Relaxed structures: β-Al0.25Ga1.75O3/β-Ga2O3 on β-Al0.5In0.25Ga1.25O3(−201)

Each layer is strained to the substrate's lattice, and an alloy is one ordered cell. In a superlattice, the layers' middles were held while the interfaces relaxed.

A superlattice of the two layers (Al3Ga45O72), relaxed in r2SCAN:
120
Lattice="14.8576 0 0 0 3.054 0 5.8306 0 27.8847" pbc="T T T"
Al 5.081 0 0.002
Ga 12.498 1.527 0.015
O 5.743 1.527 0.939
O 3.405 0 0.975
O 13.193 0 1.001
O 10.743 1.527 1.014
O 8.261 0 1.213
O 0.888 1.527 1.207
Ga 14.867 0 1.755
Ga 7.388 1.527 1.766
Ga 3.482 0 2.845
Ga 10.834 1.527 2.883
O 9.962 0 3.446
O 2.612 1.527 3.403
O 5.16 0 3.606
O 14.972 0 3.622
O 7.59 1.527 3.633
O 12.521 1.527 3.622
Al 8.523 0 4.642
Ga 13.211 0 4.615
Ga 5.842 1.527 4.608
Ga 1.095 1.527 4.651
O 1.789 0 5.634
O 6.853 0 5.619
O 9.186 1.527 5.58
O 14.196 1.527 5.649
O 4.337 1.527 5.841
O 11.71 0 5.85
Ga 3.461 0 6.391
Ga 10.834 1.527 6.4
Ga 6.936 0 7.486
Ga 14.287 1.527 7.518
O 6.062 1.527 8.036
O 13.414 0 8.077
O 8.614 0 8.239
O 3.567 0 8.255
O 11.042 1.527 8.265
O 15.975 1.527 8.252
Ga 16.663 0 9.247
Ga 9.296 1.527 9.241
Al 11.972 0 9.268
Ga 4.548 1.527 9.273
O 10.302 0 10.247
O 12.633 1.527 10.205
O 5.238 0 10.265
O 2.796 1.527 10.266
O 15.164 0 10.484
O 7.786 1.527 10.467
Ga 6.912 0 11.021
Ga 14.281 1.527 11.021
Ga 10.377 0 12.114
Ga 2.927 1.527 12.128
O 16.924 0 12.683
O 9.506 1.527 12.664
O 7.031 0 12.883
O 12.041 0 12.882
O 4.602 1.527 12.884
O 14.445 1.527 12.887
Ga 5.278 0 13.883
Ga 15.423 0 13.913
Ga 8.005 1.527 13.909
Ga 12.71 1.527 13.891
O 8.68 0 14.907
O 13.679 0 14.916
O 6.256 1.527 14.907
O 16.099 1.527 14.916
O 3.779 0 15.122
O 11.207 1.527 15.12
Ga 10.345 0 15.681
Ga 17.77 1.527 15.679
Ga 13.811 0 16.778
Ga 6.381 1.527 16.772
O 5.517 0 17.329
O 12.944 1.527 17.331
O 10.472 0 17.542
O 15.479 0 17.541
O 8.05 1.527 17.538
O 17.901 1.527 17.542
Ga 8.723 0 18.541
Ga 16.154 1.527 18.542
Ga 4.018 0 18.568
Ga 11.447 1.527 18.568
O 12.123 0 19.569
O 17.127 0 19.567
O 4.694 1.527 19.569
O 9.698 1.527 19.567
O 7.226 0 19.78
O 14.654 1.527 19.78
Ga 13.79 0 20.34
Ga 6.361 1.527 20.34
Ga 17.253 0 21.432
Ga 9.824 1.527 21.432
O 8.96 0 21.991
O 16.389 1.527 21.991
O 13.916 0 22.205
O 18.921 0 22.203
O 6.487 1.527 22.205
O 11.492 1.527 22.203
Ga 7.466 0 23.237
Ga 12.167 0 23.204
Ga 14.89 1.527 23.241
Ga 19.596 1.527 23.204
O 5.717 0 24.234
O 15.57 0 24.233
O 8.143 1.527 24.239
O 13.137 1.527 24.245
O 10.668 0 24.441
O 18.102 1.527 24.45
Ga 17.235 0 25.005
Ga 9.812 1.527 25.013
Ga 5.85 0 26.099
Ga 13.222 1.527 26.118
O 12.347 0 26.682
O 19.841 1.527 26.659
O 7.531 0 26.856
O 17.348 0 26.872
O 9.979 1.527 26.878
O 14.904 1.527 26.866
Ga 8.22 1.527 27.849
Ga 15.591 0 27.864
